Relaxed structures: SrHfV2O8

In SrHfV2O8, one O atom in 32 (site 2 of 3) was replaced by N or S. All runs used one cell of 48 atoms, in which the atoms and the lattice relaxed.

SrHfV2O8 (C2/m), relaxed in HSE06:
{"group": "C2/m", "cell": {"a": 8.869, "b": 5.717, "c": 7.347, "beta": 90.3}, "sites": [["Hf", "2c", 0, 0, 0.5], ["O", "4i", 0.216, 0.5, 0.0716], ["O", "4i", 0.2254, 0, 0.5655], ["O", "8j", 0.0324, 0.2459, 0.2938], ["Sr", "2a", 0, 0, 0], ["V", "4i", 0.1399, 0.5, 0.2726]]}

SrHfV2O8 (C2/m), relaxed in PBEsol:
{"group": "C2/m", "cell": {"a": 8.775, "b": 5.718, "c": 7.292, "beta": 90.59}, "sites": [["Hf", "2c", 0, 0, 0.5], ["O", "4i", 0.2167, 0.5, 0.0696], ["O", "4i", 0.2288, 0, 0.559], ["O", "8j", 0.0275, 0.2446, 0.2918], ["Sr", "2a", 0, 0, 0], ["V", "4i", 0.1367, 0.5, 0.2726]]}

N substituting for O (site 2 of 3) in SrHfV2O8 (C2/m), 1 in 32, spin-polarized, relaxed in HSE06:
48
Lattice="0.0008 5.7032 7.2986 0.0008 -5.7032 7.2986 8.9977 5.7032 0.0449" pbc="T T T"
O 4.906 4.263 2.007
O 0.321 -1.387 2.34
O 0.321 1.387 2.34
O 2.619 2.851 2.945
O 6.907 5.703 3.318
Hf 4.614 2.856 3.519
Hf 8.851 5.703 3.868
O 6.586 2.855 4.044
O 1.841 0 4.556
O 4.245 1.462 5.012
O 4.194 4.254 5.02
V 3.339 0 5.295
O 8.604 1.403 5.326
V 3.286 5.703 5.296
V 7.599 2.837 5.396
O 8.571 4.292 5.362
O 8.571 7.114 5.362
V 7.599 8.57 5.396
O 6.709 2.82 6.742
O 6.709 8.587 6.742
O 2.843 5.703 6.877
N 2.889 0 6.962
Sr 4.216 -2.854 7.233
Sr 4.216 2.854 7.233
Sr 0.195 0 7.383
Sr 0.277 5.703 7.376
O 1.636 -2.928 7.731
O 1.636 2.928 7.731
O 6.795 0 7.918
O 6.728 5.703 7.869
V 5.879 5.703 9.245
V 1.22 -2.868 9.317
V 5.894 0 9.258
O 4.907 1.44 9.306
V 1.22 2.868 9.317
O 4.892 4.261 9.318
O 4.892 7.145 9.318
O 0.317 -1.407 9.574
O 0.317 1.407 9.574
O 2.62 2.852 10.244
O 6.946 5.703 10.555
Hf 4.615 2.847 10.817
Hf 8.907 5.703 11.124
O 6.587 2.848 11.343
O 1.9 0 11.646
O 4.195 1.45 12.318
O 4.246 4.241 12.311
O 8.604 4.3 12.625

N substituting for O (site 2 of 3) in SrHfV2O8 (C2/m), 1 in 32, spin-polarized, relaxed in PBEsol:
48
Lattice="0.0694 5.6883 7.1619 0.0694 -5.6883 7.1619 9.0544 5.6883 0.1289" pbc="T T T"
O 5.017 4.253 1.961
O 0.389 -1.372 2.328
O 0.389 1.372 2.328
O 2.757 2.853 2.728
O 6.974 5.688 3.374
Hf 4.714 2.849 3.455
Hf 8.906 5.688 3.92
O 6.672 2.853 3.977
O 1.809 0 4.637
O 4.274 1.47 4.933
O 4.229 4.23 4.94
V 3.386 0 5.269
V 3.348 5.688 5.283
O 8.643 1.401 5.364
V 7.627 2.833 5.391
O 8.623 4.281 5.397
O 8.623 7.096 5.397
V 7.627 8.544 5.391
O 6.654 2.817 6.697
O 6.654 8.559 6.697
O 3.024 5.688 6.913
N 3.044 0 6.962
Sr 4.207 -2.838 7.158
Sr 0.389 0 7.236
Sr 4.207 2.838 7.158
Sr 0.452 5.688 7.22
O 1.622 -2.917 7.472
O 1.622 2.917 7.472
O 7.074 0 7.814
O 7.016 5.688 7.774
V 1.323 -2.857 9.105
V 6.091 0 9.114
O 5.087 1.435 9.123
V 1.323 2.857 9.105
O 5.073 4.249 9.137
V 6.076 5.688 9.108
O 5.073 7.127 9.137
O 0.441 -1.39 9.426
O 0.441 1.39 9.426
O 2.826 2.836 9.89
O 7.077 5.688 10.49
Hf 4.783 2.839 10.617
Hf 9.027 5.688 11.044
O 6.741 2.836 11.138
O 1.924 0 11.64
O 4.298 1.458 12.102
O 4.344 4.218 12.095
O 8.713 4.287 12.525

N substituting for O (site 2 of 3) in SrHfV2O8 (C2/m), 1 in 32, spin-polarized, relaxed in r2SCAN:
48
Lattice="-0.0322 5.7161 7.2833 -0.0322 -5.7161 7.2833 8.9031 5.7161 0.0042" pbc="T T T"
O 4.796 4.265 1.961
O 0.25 -1.385 2.334
O 0.25 1.385 2.334
O 2.543 2.851 2.998
O 6.77 5.716 3.314
Hf 4.56 2.861 3.48
Hf 8.724 5.716 3.828
O 6.538 2.859 3.972
O 1.827 0 4.482
O 4.233 1.467 4.981
O 4.183 4.259 4.985
V 3.267 5.716 5.25
V 3.321 0 5.259
O 8.536 1.4 5.294
O 8.495 4.308 5.331
O 8.495 7.125 5.331
V 7.527 2.841 5.358
V 7.527 8.592 5.358
O 6.614 2.822 6.708
O 6.614 8.611 6.708
O 2.799 5.716 6.842
N 2.851 0 6.938
Sr 4.121 -2.864 7.179
Sr 4.121 2.864 7.179
Sr 0.191 0 7.38
Sr 0.257 5.716 7.381
O 1.57 -2.941 7.712
O 1.57 2.941 7.712
O 6.622 5.716 7.812
O 6.675 0 7.86
V 5.751 0 9.203
O 4.764 1.451 9.245
V 5.747 5.716 9.19
V 1.127 -2.877 9.309
V 1.127 2.877 9.309
O 4.756 4.265 9.257
O 4.756 7.167 9.257
O 0.221 -1.407 9.554
O 0.221 1.407 9.554
O 2.51 2.866 10.281
O 6.787 5.716 10.538
Hf 4.527 2.855 10.764
Hf 8.758 5.716 11.069
O 6.506 2.857 11.255
O 1.867 0 11.54
O 4.151 1.457 12.269
O 4.201 4.249 12.264
O 8.504 4.317 12.578

S substituting for O (site 2 of 3) in SrHfV2O8 (C2/m), 1 in 32, relaxed in HSE06:
48
Lattice="-0.0768 5.7054 7.3844 -0.0768 -5.7054 7.3844 8.9672 5.7054 -0.0477" pbc="T T T"
O 4.727 1.448 2.078
O 4.887 4.246 2.064
O 0.263 -1.396 2.324
O 0.263 1.396 2.324
O 2.509 2.886 3.084
O 6.903 5.705 3.282
Hf 4.507 2.89 3.565
Hf 8.884 5.705 3.773
O 6.489 2.836 4.085
O 1.93 0 4.347
O 4.193 1.435 5.053
O 4.146 4.252 5.099
V 3.289 0 5.309
V 7.6 2.83 5.349
O 8.56 4.293 5.27
V 3.214 5.705 5.315
O 8.56 7.118 5.27
V 7.6 8.581 5.349
O 6.814 2.834 6.77
O 6.814 8.577 6.77
O 2.666 5.705 6.851
Sr 4.266 -2.85 7.301
Sr 4.266 2.85 7.301
S 2.761 0 7.353
Sr 0.154 5.705 7.446
Sr 8.647 5.705 7.409
O 6.198 5.705 7.774
O 1.663 -3.036 7.876
O 1.663 3.036 7.876
O 6.629 0 7.976
V 5.777 0 9.349
V 5.594 5.705 9.286
V 1.124 -2.88 9.409
O 4.81 1.459 9.449
V 1.124 2.88 9.409
O 4.65 4.257 9.463
O 0.191 -1.414 9.586
O 0.191 1.414 9.586
O 6.858 5.705 10.404
O 2.432 2.819 10.468
Hf 4.43 2.815 10.95
Hf 8.814 5.705 11.058
O 6.412 2.87 11.469
O 1.838 0 11.629
O 4.116 4.271 12.437
O 4.069 1.454 12.483
O 8.498 4.319 12.589
O 8.498 7.092 12.589

S substituting for O (site 2 of 3) in SrHfV2O8 (C2/m), 1 in 32, relaxed in PBEsol:
48
Lattice="-0.099 5.7068 7.3099 -0.099 -5.7068 7.3099 8.8729 5.7068 -0.075" pbc="T T T"
O 4.608 1.457 2.038
O 4.787 4.238 2.018
O 0.216 -1.391 2.265
O 0.216 1.391 2.265
O 2.437 2.888 3.12
O 6.801 5.707 3.255
Hf 4.445 2.89 3.529
Hf 8.794 5.707 3.694
O 6.438 2.838 3.983
O 1.935 0 4.233
O 4.187 1.446 5.023
O 4.131 4.247 5.062
O 8.505 4.302 5.195
O 8.505 7.112 5.195
V 3.267 0 5.257
V 7.537 2.836 5.273
V 3.189 5.707 5.262
V 7.537 8.578 5.273
O 6.733 2.857 6.706
O 6.733 8.556 6.706
O 2.602 5.707 6.802
Sr 4.204 -2.847 7.214
Sr 4.204 2.847 7.214
S 2.676 0 7.288
Sr 8.476 5.707 7.304
Sr 0.126 5.707 7.372
O 6.046 5.707 7.628
O 1.666 -3.027 7.777
O 6.523 0 7.843
O 1.666 3.027 7.777
V 5.656 0 9.23
V 5.451 5.707 9.163
V 1.068 -2.876 9.307
O 4.688 1.469 9.328
V 1.068 2.876 9.307
O 4.509 4.25 9.348
O 0.124 -1.405 9.464
O 0.124 1.405 9.464
O 6.73 5.707 10.283
O 2.338 2.819 10.43
Hf 4.346 2.817 10.839
Hf 8.689 5.707 10.913
O 6.339 2.869 11.293
O 1.813 0 11.456
O 4.088 4.261 12.333
O 4.032 1.46 12.372
O 8.408 4.33 12.452
O 8.408 7.084 12.452

S substituting for O (site 2 of 3) in SrHfV2O8 (C2/m), 1 in 32, relaxed in r2SCAN:
48
Lattice="-0.1423 5.7203 7.3672 -0.1423 -5.7203 7.3672 8.8363 5.7203 -0.1286" pbc="T T T"
O 4.731 4.248 2.029
O 4.543 1.458 2.054
O 0.177 -1.399 2.278
O 0.177 1.399 2.278
O 2.379 2.896 3.163
O 6.749 5.72 3.239
Hf 4.395 2.899 3.546
Hf 8.751 5.72 3.656
O 6.396 2.849 3.986
O 1.943 0 4.194
O 4.165 1.447 5.044
O 4.104 4.262 5.082
O 8.476 4.311 5.159
O 8.476 7.13 5.159
V 3.241 0 5.261
V 7.512 2.846 5.26
V 3.16 5.72 5.276
V 7.512 8.595 5.26
O 6.74 2.884 6.712
O 6.74 8.557 6.712
O 2.558 5.72 6.807
Sr 4.171 -2.869 7.253
S 2.597 0 7.276
Sr 4.171 2.869 7.253
Sr 8.339 5.72 7.294
Sr 0.065 5.72 7.425
O 5.891 5.72 7.668
O 1.606 -3.051 7.862
O 6.391 0 7.879
O 1.606 3.051 7.862
V 5.333 5.72 9.219
V 5.55 0 9.281
V 0.99 -2.885 9.381
O 4.589 1.473 9.396
V 0.99 2.885 9.381
O 4.401 4.262 9.421
O 0.049 -1.41 9.527
O 0.049 1.41 9.527
O 6.626 5.72 10.321
O 2.237 2.825 10.53
Hf 4.252 2.822 10.913
Hf 8.597 5.72 10.928
O 6.254 2.872 11.353
O 1.764 0 11.501
O 3.961 1.459 12.449
O 4.022 4.273 12.412
O 8.326 4.339 12.475
O 8.326 7.101 12.475
